Relaxed structures: Cmcm CaTi2O4(001) on Fm-3m LiBr(110)

7 cells of CaTi2O4(001) on 5 of LiBr(110), with [310] along [1-1-2]; the film is strained by +2.9% and −2.4% in the plane and +0.2% along its normal. The learned potential PET-MAD placed the film on the substrate, for up to three pairs of terminations. DFT then relaxed up to 6 Å on each side of the interface, with the rest of the substrate held and the rest of the film rigid, and the same atoms of each slab alone.

The interface (50 Br, 21 Ca, 50 Li, 84 O and 42 Ti atoms), relaxed in r2SCAN+rVV10:
247
Lattice="3.8478 5.4416 0 -11.5434 10.8832 0 0 0 48" pbc="T T F"
Br -5.763 5.436 7.06
Br -1.915 5.436 7.06
Br 1.933 5.436 7.06
Br -9.611 10.878 7.06
Br -5.763 10.878 7.06
Li -1.921 2.721 7.434
Li -5.769 8.163 7.434
Li -1.921 8.163 7.434
Li -9.616 13.604 7.434
Li -5.769 13.604 7.434
Li -3.836 5.448 8.832
Li 0.011 5.448 8.832
Li -11.532 10.89 8.832
Li -7.684 10.89 8.832
Li -3.836 10.89 8.832
Br 0.003 2.724 9.059
Br -7.692 8.165 9.059
Br -3.844 8.166 9.059
Br 0.003 8.165 9.059
Br -7.692 13.607 9.059
Br -1.925 5.437 10.943
Br 1.923 5.437 10.943
Br -9.62 10.878 10.943
Br -5.773 10.878 10.943
Br -1.925 10.878 10.943
Li -1.923 2.723 11.03
Li 1.925 2.723 11.03
Li -5.771 8.165 11.03
Li -1.923 8.165 11.03
Li -5.771 13.606 11.03
Li 0 0 12.853
Br 0 2.721 12.853
Li -3.848 5.442 12.853
Li 0 5.442 12.853
Br -7.696 8.162 12.853
Br -3.848 8.162 12.853
Br 0 8.162 12.853
Li -7.696 10.883 12.853
Li -3.848 10.883 12.853
Br -7.696 13.604 12.853
Li -1.924 2.721 14.776
Li 1.924 2.721 14.776
Br -5.772 5.442 14.776
Br -1.924 5.442 14.776
Br 1.924 5.442 14.776
Li -5.772 8.162 14.776
Li -1.924 8.162 14.776
Br -9.62 10.883 14.776
Br -5.772 10.883 14.776
Li -5.772 13.604 14.776
Li 0 0 16.7
Br 0 2.721 16.7
Li -3.848 5.442 16.7
Li 0 5.442 16.7
Br -7.696 8.162 16.7
Br -3.848 8.162 16.7
Br 0 8.162 16.7
Li -7.696 10.883 16.7
Li -3.848 10.883 16.7
Br -7.696 13.604 16.7
Li -1.924 2.721 18.624
Li 1.924 2.721 18.624
Br -5.772 5.442 18.624
Br -1.924 5.442 18.624
Br 1.924 5.442 18.624
Li -5.772 8.162 18.624
Li -1.924 8.162 18.624
Br -9.62 10.883 18.624
Br -5.772 10.883 18.624
Li -5.772 13.604 18.624
Li 3.732 5.43 20.497
Li -7.606 10.839 20.497
Br -0.029 2.613 20.627
Li -3.846 5.4 20.636
Li -0.085 5.45 20.557
Br -0.012 8.142 20.552
Br -7.68 8.182 20.605
Br -3.843 8.184 20.557
Li -3.762 10.855 20.584
Br -7.697 13.544 20.575
Br 1.824 5.265 22.354
Br -1.897 5.372 22.43
Li -5.731 13.506 22.366
Li -9.64 13.559 22.374
Br -5.798 5.517 22.481
Br -9.663 10.758 22.502
Br -5.742 10.929 22.485
Li -5.587 8.151 22.56
Li -1.93 8.154 22.573
Li -2.041 2.568 22.737
Li -7.834 15.941 23.944
Li -3.797 5.455 24.027
Li -7.642 10.963 23.993
Br -0.106 8.309 24.427
Br -3.802 8.083 24.468
Br -8.038 13.474 24.591
Br -7.629 8.543 24.916
Br -0.622 1.652 25.124
Li -0.338 6.126 25.668
Li -5.705 8.581 26.628
Ca -2.39 2.818 27.262
Ca -3.039 9.015 27.28
Ca 2.268 5.172 27.358
O 0.279 6.351 27.38
O -5.156 10.128 27.422
Ca -4.14 12.059 27.43
Ca -8.938 12.876 27.421
O 0.899 3.394 27.503
Ca -3.057 5.85 27.53
O -4.707 7.297 27.474
O -0.485 9.468 27.476
Ca -8.577 9.706 27.499
O -10.286 11.07 27.477
O -5.949 13.312 27.486
O -7.019 8.367 28.641
O -0.971 1.457 28.728
O -1.521 4.484 28.688
O -2.048 7.563 28.74
O -2.624 10.749 28.731
O -7.575 11.436 28.726
O -8.108 14.613 28.774
Ti 0.123 3.208 29.127
Ti -0.406 6.245 29.153
Ti -5.378 7.079 29.205
Ti -5.912 10.116 29.175
Ti -10.851 10.978 29.232
Ti -6.488 13.243 29.23
Ti -0.931 9.358 29.268
O 0.958 4.923 29.939
O -3.99 5.691 29.894
O 0.399 7.986 29.931
O -9.492 9.562 29.894
O -5.094 11.866 29.885
O -10.024 12.719 29.897
O -4.565 8.787 29.996
Ti 2.413 3.574 30.479
Ti -2.509 4.315 30.472
Ti 1.875 6.684 30.468
Ti -3.081 7.436 30.476
Ti -8.031 8.199 30.469
Ti -3.635 10.537 30.461
Ti -8.578 11.319 30.471
O -0.929 2.997 30.889
O 3.459 5.348 30.902
O -1.471 6.09 30.866
O -6.447 6.882 30.887
O -2.049 9.212 30.9
O -6.983 9.96 30.867
O -7.546 13.09 30.913
Ca 0.401 1.602 32.331
O 1.834 3.451 32.331
O -3.113 4.228 32.331
Ca -0.149 4.712 32.331
Ca -5.096 5.489 32.331
O 1.284 6.56 32.331
O -3.663 7.338 32.331
Ca -0.699 7.821 32.331
Ca -5.646 8.599 32.331
O -4.213 10.447 32.331
O -9.16 11.224 32.331
Ca -6.195 11.708 32.331
O -4.762 13.556 32.331
Ca -6.745 14.818 32.331
O -0.915 2.984 33.775
O 3.482 5.316 33.775
O -1.465 6.093 33.775
O -6.412 6.871 33.775
O -2.015 9.203 33.775
O -6.962 9.98 33.775
O -7.511 13.089 33.775
Ti 2.409 3.537 34.213
Ti -2.538 4.314 34.213
Ti 1.86 6.646 34.213
Ti -3.087 7.424 34.213
Ti -8.035 8.201 34.213
Ti -3.637 10.533 34.213
Ti -8.584 11.311 34.213
O 0.974 4.909 34.846
O -3.973 5.686 34.846
O 0.425 8.018 34.846
O -4.523 8.796 34.846
O -9.47 9.573 34.846
O -5.072 11.905 34.846
O -10.019 12.683 34.846
Ti 0.089 3.171 35.478
Ti -0.461 6.281 35.478
Ti -5.408 7.058 35.478
Ti -1.01 9.39 35.478
Ti -5.957 10.168 35.478
Ti -10.905 10.945 35.478
Ti -6.507 13.277 35.478
O -0.982 1.399 35.916
O -1.532 4.508 35.916
O -2.081 7.618 35.916
O -7.029 8.395 35.916
O -2.631 10.727 35.916
O -7.578 11.505 35.916
O -8.128 14.614 35.916
Ca -2.324 2.776 37.322
O 0.665 3.269 37.341
O -4.282 4.046 37.341
Ca 2.073 5.108 37.322
Ca -2.874 5.885 37.322
O 0.116 6.378 37.341
O -4.831 7.156 37.341
Ca -3.424 8.995 37.322
Ca -8.371 9.772 37.322
O -5.381 10.265 37.341
O -10.328 11.043 37.341
Ca -3.973 12.104 37.322
Ca -8.921 12.882 37.322
O -5.931 13.375 37.341
O -0.937 1.403 38.702
O -1.487 4.512 38.702
O -2.037 7.622 38.702
O -6.984 8.399 38.702
O -2.586 10.731 38.702
O -7.534 11.509 38.702
O -8.083 14.618 38.702
Ti 0.134 3.182 39.26
Ti -0.416 6.292 39.26
Ti -5.363 7.069 39.26
Ti -0.966 9.401 39.26
Ti -5.913 10.179 39.26
Ti -10.86 10.956 39.26
Ti -6.462 13.288 39.26
O 1.053 4.936 39.767
O -3.894 5.714 39.767
O 0.504 8.046 39.767
O -4.444 8.823 39.767
O -9.391 9.601 39.767
O -4.993 11.933 39.767
O -9.94 12.71 39.767
Ti -2.385 4.361 40.305
Ti 2.012 6.694 40.305
Ti -2.935 7.471 40.305
Ti -7.882 8.248 40.305
Ti -3.485 10.58 40.305
Ti -8.432 11.358 40.305
Ti -8.982 14.467 40.305
O -1.007 2.995 40.873
O 3.39 5.327 40.873
O -1.557 6.104 40.873
O -6.504 6.882 40.873
O -2.106 9.214 40.873
O -7.054 9.991 40.873
O -7.603 13.101 40.873

The strained slab of Cmcm CaTi2O4(001) alone (21 Ca, 84 O and 42 Ti atoms), relaxed in r2SCAN+rVV10:
147
Lattice="3.8478 5.4416 0 -11.5434 10.8832 0 0 0 26.88" pbc="T T F"
Ca -2.402 2.661 6.729
O 0.751 3.176 6.741
Ca 1.995 4.993 6.729
Ca -2.952 5.771 6.729
O 0.201 6.286 6.741
O -4.746 7.063 6.741
Ca -3.502 8.88 6.729
O -0.349 9.395 6.741
Ca -8.449 9.658 6.729
O -5.296 10.172 6.741
O -10.243 10.95 6.741
Ca -4.051 11.99 6.729
Ca -8.999 12.767 6.729
O -5.845 13.282 6.741
O -1 1.287 8.009
O -1.55 4.397 8.009
O -2.1 7.506 8.009
O -7.047 8.284 8.009
O -2.649 10.616 8.009
O -7.597 11.393 8.009
O -8.146 14.503 8.009
Ti 0.098 3.066 8.462
Ti -0.451 6.176 8.462
Ti -5.399 6.953 8.462
Ti -1.001 9.285 8.462
Ti -5.948 10.063 8.462
Ti -10.895 10.84 8.462
Ti -6.498 13.172 8.462
O 0.945 4.812 9.162
O -4.002 5.59 9.162
O 0.396 7.922 9.162
O -4.552 8.699 9.162
O -9.499 9.476 9.162
O -5.101 11.808 9.162
O -10.048 12.586 9.162
Ti 2.389 3.455 9.758
Ti -2.559 4.233 9.758
Ti 1.839 6.565 9.758
Ti -3.108 7.342 9.758
Ti -8.055 8.12 9.758
Ti -3.658 10.452 9.758
Ti -8.605 11.229 9.758
O -0.961 2.896 10.171
O 3.437 5.228 10.171
O -1.51 6.005 10.171
O -6.458 6.783 10.171
O -2.06 9.115 10.171
O -7.007 9.892 10.171
O -7.557 13.002 10.171
Ca 0.373 1.507 11.611
O 1.806 3.355 11.611
O -3.141 4.133 11.611
Ca -0.177 4.616 11.611
Ca -5.124 5.394 11.611
O 1.256 6.465 11.611
O -3.691 7.242 11.611
Ca -0.727 7.726 11.611
Ca -5.674 8.503 11.611
O -4.24 10.352 11.611
O -9.188 11.129 11.611
Ca -6.223 11.613 11.611
O -4.79 13.461 11.611
Ca -6.773 14.722 11.611
O -0.943 2.888 13.054
O 3.454 5.221 13.054
O -1.493 5.998 13.054
O -6.44 6.775 13.054
O -2.043 9.107 13.054
O -6.99 9.885 13.054
O -7.539 12.994 13.054
Ti 2.381 3.442 13.492
Ti -2.566 4.219 13.492
Ti 1.832 6.551 13.492
Ti -3.115 7.328 13.492
Ti -8.062 8.106 13.492
Ti -3.665 10.438 13.492
Ti -8.612 11.215 13.492
O 0.946 4.814 14.126
O -4.001 5.591 14.126
O 0.397 7.923 14.126
O -4.55 8.701 14.126
O -9.498 9.478 14.126
O -5.1 11.81 14.126
O -10.047 12.587 14.126
Ti 0.061 3.076 14.758
Ti -0.488 6.186 14.758
Ti -5.436 6.963 14.758
Ti -1.038 9.295 14.758
Ti -5.985 10.072 14.758
Ti -10.932 10.85 14.758
Ti -6.535 13.182 14.758
O -1.01 1.304 15.196
O -1.56 4.413 15.196
O -2.109 7.523 15.196
O -7.057 8.3 15.196
O -2.659 10.632 15.196
O -7.606 11.409 15.196
O -8.156 14.519 15.196
Ca -2.352 2.68 16.602
O 0.637 3.173 16.621
Ca 2.045 5.013 16.602
Ca -2.902 5.79 16.602
O 0.088 6.283 16.621
O -4.859 7.06 16.621
Ca -3.452 8.899 16.602
O -0.462 9.393 16.621
Ca -8.399 9.677 16.602
O -5.409 10.17 16.621
O -10.356 10.947 16.621
Ca -4.001 12.009 16.602
Ca -8.948 12.786 16.602
O -5.959 13.279 16.621
O -0.965 1.308 17.982
O -1.515 4.417 17.982
O -2.065 7.527 17.982
O -7.012 8.304 17.982
O -2.614 10.636 17.982
O -7.561 11.413 17.982
O -8.111 14.523 17.982
Ti 0.106 3.087 18.54
Ti -0.444 6.197 18.54
Ti -5.391 6.974 18.54
Ti -0.994 9.306 18.54
Ti -5.941 10.083 18.54
Ti -10.888 10.861 18.54
Ti -6.49 13.193 18.54
O 1.025 4.841 19.047
O -3.922 5.619 19.047
O 0.476 7.951 19.047
O -4.471 8.728 19.047
O -9.418 9.505 19.047
O -5.021 11.838 19.047
O -9.968 12.615 19.047
Ti -2.413 4.266 19.585
Ti 1.984 6.598 19.585
Ti -2.963 7.376 19.585
Ti -7.91 8.153 19.585
Ti -3.513 10.485 19.585
Ti -8.46 11.262 19.585
Ti -9.009 14.372 19.585
O -1.035 2.9 20.152
O 3.363 5.232 20.152
O -1.585 6.009 20.152
O -6.532 6.786 20.152
O -2.134 9.118 20.152
O -7.081 9.896 20.152
O -7.631 13.005 20.152

The interface (50 Br, 21 Ca, 50 Li, 84 O and 42 Ti atoms), relaxed in r2SCAN+rVV10:
247
Lattice="3.8478 5.4416 0 -11.5434 10.8832 0 0 0 46.08" pbc="T T F"
Br -5.763 5.436 6.596
Br -1.915 5.436 6.596
Br 1.933 5.436 6.596
Br -9.611 10.878 6.596
Br -5.763 10.878 6.596
Li -1.921 2.721 6.969
Li -5.769 8.163 6.969
Li -1.921 8.163 6.969
Li -9.616 13.604 6.969
Li -5.769 13.604 6.969
Li -3.836 5.448 8.368
Li 0.011 5.448 8.368
Li -11.532 10.89 8.368
Li -7.684 10.89 8.368
Li -3.836 10.89 8.368
Br 0.003 2.724 8.595
Br -7.692 8.165 8.595
Br -3.844 8.166 8.595
Br 0.003 8.165 8.595
Br -7.692 13.607 8.595
Br -1.925 5.437 10.479
Br 1.923 5.437 10.479
Br -9.62 10.878 10.479
Br -5.773 10.878 10.479
Br -1.925 10.878 10.479
Li -1.923 2.723 10.566
Li 1.925 2.723 10.566
Li -5.771 8.165 10.566
Li -1.923 8.165 10.566
Li -5.771 13.606 10.566
Li 0 0 12.389
Br 0 2.721 12.389
Li -3.848 5.442 12.389
Li 0 5.442 12.389
Br -7.696 8.162 12.389
Br -3.848 8.162 12.389
Br 0 8.162 12.389
Li -7.696 10.883 12.389
Li -3.848 10.883 12.389
Br -7.696 13.604 12.389
Li -1.924 2.721 14.312
Li 1.924 2.721 14.312
Br -5.772 5.442 14.312
Br -1.924 5.442 14.312
Br 1.924 5.442 14.312
Li -5.772 8.162 14.312
Li -1.924 8.162 14.312
Br -9.62 10.883 14.312
Br -5.772 10.883 14.312
Li -5.772 13.604 14.312
Li 0 0 16.236
Br 0 2.721 16.236
Li -3.848 5.442 16.236
Li 0 5.442 16.236
Br -7.696 8.162 16.236
Br -3.848 8.162 16.236
Br 0 8.162 16.236
Li -7.696 10.883 16.236
Li -3.848 10.883 16.236
Br -7.696 13.604 16.236
Li -1.924 2.721 18.16
Li 1.924 2.721 18.16
Br -5.772 5.442 18.16
Br -1.924 5.442 18.16
Br 1.924 5.442 18.16
Li -5.772 8.162 18.16
Li -1.924 8.162 18.16
Br -9.62 10.883 18.16
Br -5.772 10.883 18.16
Li -5.772 13.604 18.16
Li -7.745 10.859 19.878
Br -0.037 2.628 20.043
Br 0.022 8.226 19.956
Br -7.7 8.198 20.124
Br -3.82 8.248 20.107
Li -3.667 10.89 20.097
Li 3.587 5.398 20.198
Li -3.748 5.513 20.218
Li 0 5.526 20.187
Br -7.741 13.465 20.158
Li -1.93 3.038 21.799
Li -5.743 8.137 21.903
Li 1.662 2.724 21.974
Br -1.825 5.624 21.996
Li -1.778 8.245 21.971
Br -9.809 10.643 21.976
Li -5.824 13.503 21.987
Br 1.785 5.201 22.09
Br -5.697 5.646 22.074
Br -5.565 10.88 22.089
Li -7.701 10.671 23.187
Br 0.173 8.513 23.517
Br -0.413 2.339 23.79
Br -3.243 8.272 24.143
Br -7.556 8.395 24.089
Br -8.086 12.968 24.069
Li -4.184 5.356 24.257
Li 0.521 6.266 24.315
Li -10.228 11.645 24.324
Li -4.863 10.205 24.497
O -4.717 4.752 26.026
O -0.282 6.811 26.021
O -5.777 10.808 26.006
O -10.68 11.543 26.089
O 0.323 3.945 26.162
O -5.25 7.694 26.181
O -6.278 14.001 26.185
Ti -0.579 2.117 26.533
Ti -1.787 8.302 26.505
Ti -6.713 9.05 26.623
Ti -7.193 12.218 26.582
Ti -1.153 5.175 26.696
Ti -6.11 6.011 26.692
Ti -7.739 15.27 26.694
O -2.063 3.434 27.237
O 2.36 5.789 27.249
O -2.615 6.565 27.277
O -3.155 9.661 27.302
O -8.094 10.454 27.288
O -8.639 13.553 27.338
O -7.569 7.331 27.351
Ti 1.425 4.026 27.742
Ti -3.551 4.783 27.701
Ti 0.872 7.139 27.657
Ti -4.076 7.923 27.725
Ti -9.025 8.684 27.746
Ti -4.656 11.011 27.722
Ti -9.557 11.801 27.723
O -0.766 8.46 28.126
O 0.339 2.244 28.198
O -5.714 9.256 28.233
O -6.254 12.334 28.227
O -0.212 5.374 28.281
O -5.158 6.124 28.283
O -10.65 10.043 28.284
Ca -0.485 0.534 29.629
Ca -1.039 3.618 29.636
O -3.004 4.886 29.629
Ca -1.572 6.745 29.617
O 1.391 7.233 29.622
Ca -6.531 7.513 29.648
Ca -2.123 9.835 29.627
Ca -7.068 10.623 29.632
O -4.097 11.104 29.65
Ca -7.623 13.727 29.648
O 1.961 4.126 29.662
O -3.534 8.003 29.655
O -8.485 8.788 29.673
O -9.034 11.892 29.651
O 0.301 2.247 31.057
O -0.249 5.357 31.057
O -5.196 6.134 31.057
O -0.798 8.466 31.057
O -5.745 9.244 31.057
O -6.295 12.353 31.057
O -6.845 15.463 31.057
Ti 1.371 4.019 31.497
Ti -3.576 4.797 31.497
Ti 0.821 7.129 31.497
Ti -4.126 7.906 31.497
Ti -9.073 8.684 31.497
Ti -4.676 11.016 31.497
Ti -9.623 11.793 31.497
O -2.138 3.426 32.126
O 2.26 5.758 32.126
O -2.688 6.535 32.126
O -7.635 7.313 32.126
O -3.237 9.645 32.126
O -8.184 10.422 32.126
O -8.734 13.532 32.126
Ti -0.708 2.056 32.762
Ti -1.258 5.165 32.762
Ti -6.205 5.943 32.762
Ti -1.807 8.275 32.762
Ti -6.754 9.052 32.762
Ti -7.304 12.162 32.762
Ti -7.854 15.271 32.762
O 0.368 3.832 33.2
O -4.579 4.609 33.2
O -0.182 6.941 33.2
O -5.129 7.718 33.2
O -5.679 10.828 33.2
O -10.626 11.605 33.2
O -6.228 13.937 33.2
O -1.279 1.966 34.643
Ca 1.685 2.45 34.642
Ca -3.262 3.227 34.642
O -1.829 5.075 34.643
Ca 1.135 5.559 34.642
Ca -3.812 6.337 34.642
O -2.379 8.185 34.643
O -7.326 8.962 34.643
Ca -4.362 9.446 34.642
Ca -9.309 10.223 34.642
O -2.928 11.294 34.643
O -7.876 12.072 34.643
Ca -4.911 12.556 34.642
O -8.425 15.181 34.643
O 0.358 3.838 36.072
O -4.589 4.616 36.072
O -0.192 6.948 36.072
O -5.139 7.725 36.072
O -5.689 10.835 36.072
O -10.636 11.612 36.072
O -6.238 13.944 36.072
Ti -0.698 2.062 36.487
Ti -1.248 5.171 36.487
Ti -6.195 5.949 36.487
Ti -1.797 8.281 36.487
Ti -6.745 9.058 36.487
Ti -7.294 12.168 36.487
Ti -7.844 15.277 36.487
O -2.133 3.423 37.123
O 2.265 5.755 37.123
O -2.682 6.532 37.123
O -7.63 7.31 37.123
O -3.232 9.642 37.123
O -8.179 10.419 37.123
O -8.729 13.529 37.123
Ti 1.39 4.006 37.794
Ti -3.557 4.783 37.794
Ti 0.84 7.115 37.794
Ti -4.107 7.892 37.794
Ti -9.054 8.67 37.794
Ti -4.657 11.002 37.794
Ti -9.604 11.779 37.794
O 0.305 2.228 38.247
O -0.245 5.338 38.247
O -5.192 6.115 38.247
O -0.794 8.447 38.247
O -5.741 9.224 38.247
O -6.291 12.334 38.247
O -6.841 15.443 38.247
Ca -1.122 3.596 39.485
O 2.046 4.114 39.526
O -2.901 4.892 39.526
Ca 3.276 5.928 39.485
Ca -1.671 6.706 39.485
O 1.496 7.224 39.526
Ca -6.618 7.483 39.485
O -3.451 8.001 39.526
O -8.398 8.779 39.526
Ca -2.221 9.815 39.485
Ca -7.168 10.593 39.485
O -4.001 11.111 39.526
O -8.948 11.888 39.526
Ca -7.718 13.702 39.485

The strained slab of Cmcm CaTi2O4(001) alone (21 Ca, 84 O and 42 Ti atoms), relaxed in r2SCAN+rVV10:
147
Lattice="3.8478 5.4416 0 -11.5434 10.8832 0 0 0 26.88" pbc="T T F"
O 0.25 3.831 6.722
O -4.697 4.608 6.722
O -0.3 6.94 6.722
O -5.247 7.718 6.722
O -5.796 10.827 6.722
O -10.743 11.604 6.722
O -6.346 13.937 6.722
Ti -0.587 2.085 7.279
Ti -1.137 5.195 7.279
Ti -6.084 5.972 7.279
Ti -1.687 8.304 7.279
Ti -6.633 9.082 7.279
Ti -7.184 12.191 7.279
Ti -7.732 15.301 7.278
O -2.081 3.439 7.86
O 2.316 5.771 7.86
O -2.631 6.548 7.86
O -7.578 7.326 7.86
O -3.181 9.658 7.861
O -8.128 10.435 7.86
O -8.678 13.545 7.86
Ti 1.412 4.019 8.334
Ti -3.535 4.796 8.334
Ti 0.863 7.128 8.334
Ti -4.085 7.905 8.334
Ti -9.032 8.683 8.334
Ti -4.634 11.015 8.334
Ti -9.581 11.792 8.334
O 0.327 2.241 8.887
O -0.223 5.35 8.887
O -5.17 6.128 8.887
O -0.772 8.46 8.887
O -5.719 9.237 8.887
O -6.269 12.347 8.887
O -6.819 15.456 8.887
Ca -0.496 0.507 10.274
Ca -1.046 3.617 10.274
O 1.941 4.109 10.262
O -3.006 4.886 10.262
Ca -1.596 6.726 10.274
O 1.392 7.218 10.263
Ca -6.543 7.503 10.274
O -3.555 7.995 10.263
O -8.503 8.773 10.262
Ca -2.145 9.835 10.274
Ca -7.092 10.613 10.274
O -4.105 11.105 10.263
O -9.052 11.882 10.263
Ca -7.642 13.723 10.274
O 0.288 2.238 11.683
O -0.261 5.347 11.683
O -5.208 6.125 11.683
O -0.811 8.457 11.683
O -5.758 9.234 11.683
O -6.308 12.344 11.683
O -6.857 15.453 11.683
Ti 1.358 4.01 12.123
Ti -3.589 4.787 12.123
Ti 0.809 7.12 12.123
Ti -4.139 7.897 12.123
Ti -9.086 8.674 12.123
Ti -4.688 11.007 12.123
Ti -9.635 11.784 12.123
O -2.151 3.417 12.752
O 2.247 5.749 12.752
O -2.7 6.526 12.752
O -7.647 7.303 12.752
O -3.25 9.636 12.752
O -8.197 10.413 12.752
O -8.747 13.522 12.752
Ti -0.72 2.047 13.388
Ti -1.27 5.156 13.388
Ti -6.217 5.934 13.388
Ti -1.82 8.266 13.388
Ti -6.767 9.043 13.388
Ti -7.317 12.152 13.388
Ti -7.866 15.262 13.388
O 0.355 3.822 13.826
O -4.592 4.6 13.826
O -0.195 6.932 13.826
O -5.142 7.709 13.826
O -5.691 10.819 13.826
O -10.639 11.596 13.826
O -6.241 13.928 13.826
O -1.292 1.957 15.269
Ca 1.672 2.44 15.268
Ca -3.275 3.218 15.268
O -1.842 5.066 15.269
Ca 1.123 5.55 15.268
Ca -3.825 6.327 15.268
O -2.391 8.176 15.269
O -7.338 8.953 15.269
Ca -4.374 9.437 15.268
Ca -9.321 10.214 15.268
O -2.941 11.285 15.269
O -7.888 12.063 15.269
Ca -4.924 12.546 15.268
O -8.438 15.172 15.269
O 0.345 3.829 16.698
O -4.602 4.607 16.698
O -0.205 6.939 16.698
O -5.152 7.716 16.698
O -5.701 10.825 16.698
O -10.649 11.603 16.698
O -6.251 13.935 16.698
Ti -0.711 2.053 17.113
Ti -1.26 5.162 17.113
Ti -6.207 5.939 17.113
Ti -1.81 8.271 17.113
Ti -6.757 9.049 17.113
Ti -7.307 12.158 17.113
Ti -7.857 15.268 17.113
O -2.145 3.414 17.749
O 2.252 5.746 17.749
O -2.695 6.523 17.749
O -7.642 7.301 17.749
O -3.245 9.633 17.749
O -8.192 10.41 17.749
O -8.742 13.52 17.749
Ti 1.377 3.996 18.42
Ti -3.57 4.774 18.42
Ti 0.828 7.106 18.42
Ti -4.12 7.883 18.42
Ti -9.067 8.661 18.42
Ti -4.669 10.993 18.42
Ti -9.616 11.77 18.42
O 0.292 2.219 18.873
O -0.257 5.328 18.873
O -5.204 6.106 18.873
O -0.807 8.438 18.873
O -5.754 9.215 18.873
O -6.304 12.325 18.873
O -6.853 15.434 18.873
Ca -1.134 3.587 20.111
Ca 3.263 5.919 20.111
Ca -1.684 6.696 20.111
Ca -6.631 7.474 20.111
Ca -2.234 9.806 20.111
Ca -7.181 10.583 20.111
Ca -7.73 13.693 20.111
O 2.033 4.105 20.152
O -2.914 4.883 20.152
O 1.484 7.215 20.152
O -3.464 7.992 20.152
O -8.411 8.769 20.152
O -4.013 11.101 20.152
O -8.96 11.879 20.152
